Relaxed surfaces of Ge3TeSe2 (P3m1)

Miller indices refer to the conventional cell with roughly a = 4.1 Å, c = 10.5 Å. A slab's termination, or an adsorbate's site, needn't be the most stable one. Unless it was free, the lattice is the bulk crystal's, which may come from another functional.

A (11-20) slab (18 Ge, 12 Se and 6 Te atoms), relaxed in r2SCAN+rVV10:
36
Lattice="7.0053 0 0 0 10.2991 0 0 0 24.3713" pbc="T T F"
Te 0.07 4.872 6.917
Se 4.789 1.353 7.23
Ge 2.22 3.22 7.222
Se 2.466 8.389 7.209
Ge 4.509 6.963 7.267
Ge 6.839 10.238 7.289
Ge 1.068 6.814 8.735
Ge 5.823 3.253 8.801
Se 1.278 1.444 8.908
Se 5.928 8.361 8.926
Ge 3.428 10.202 8.883
Te 3.566 4.901 9.008
Te 0.081 4.91 11.158
Se 4.792 1.399 11.316
Se 2.452 8.376 11.295
Ge 2.279 3.264 11.361
Ge 4.564 6.92 11.417
Ge 6.9 10.232 11.396
Ge 5.782 3.264 13.01
Ge 1.061 6.92 12.954
Ge 3.398 10.232 12.975
Se 1.29 1.399 13.055
Se 5.955 8.376 13.076
Te 3.583 4.91 13.214
Te 0.063 4.901 15.363
Se 2.425 8.361 15.445
Se 4.781 1.444 15.463
Ge 6.931 10.202 15.488
Ge 2.32 3.253 15.57
Ge 4.571 6.814 15.636
Se 1.287 1.353 17.142
Ge 5.722 3.22 17.149
Ge 1.006 6.963 17.104
Ge 3.336 10.238 17.082
Se 5.969 8.389 17.162
Te 3.573 4.872 17.454

A (11-20) slab (27 Ge, 18 Se and 9 Te atoms), relaxed in r2SCAN+rVV10 with the first 18 atoms held:
54
Lattice="7.0053 0 0 0 10.2991 0 0 0 30.4381" pbc="T T F"
Se 1.168 1.323 13.197
Ge 5.838 3.275 13.197
Te 3.503 4.861 13.197
Ge 1.168 6.984 13.197
Se 5.838 8.322 13.197
Ge 3.503 10.274 13.197
Se 4.67 1.323 15.219
Ge 2.335 3.275 15.219
Te 0 4.861 15.219
Ge 4.67 6.984 15.219
Se 2.335 8.322 15.219
Ge 0 10.274 15.219
Se 1.168 1.323 17.241
Ge 5.838 3.275 17.241
Te 3.503 4.861 17.241
Ge 1.168 6.984 17.241
Se 5.838 8.322 17.241
Ge 3.503 10.274 17.241
Te 6.955 4.782 7.038
Se 4.639 1.232 7.313
Ge 2.052 3.124 7.305
Ge 4.362 6.928 7.333
Se 2.329 8.284 7.301
Ge 6.664 10.167 7.383
Ge 0.996 6.74 8.897
Se 1.103 1.336 9.049
Ge 5.76 3.195 8.983
Ge 3.351 10.13 9.03
Te 3.433 4.808 9.072
Se 5.764 8.27 9.058
Te 6.991 4.825 11.18
Se 4.732 1.299 11.289
Ge 2.217 3.333 11.254
Ge 4.5 6.985 11.326
Se 2.371 8.258 11.278
Ge 6.852 10.292 11.355
Se 4.732 1.299 19.149
Ge 4.5 6.985 19.112
Ge 6.852 10.292 19.083
Ge 2.217 3.333 19.185
Se 2.371 8.258 19.16
Te 6.991 4.825 19.258
Se 1.103 1.336 21.389
Te 3.433 4.808 21.366
Se 5.764 8.27 21.38
Ge 3.351 10.13 21.408
Ge 5.76 3.195 21.455
Ge 0.996 6.74 21.541
Se 4.639 1.232 23.125
Ge 2.052 3.124 23.133
Ge 4.362 6.928 23.105
Se 2.329 8.284 23.137
Ge 6.664 10.167 23.055
Te 6.955 4.782 23.401
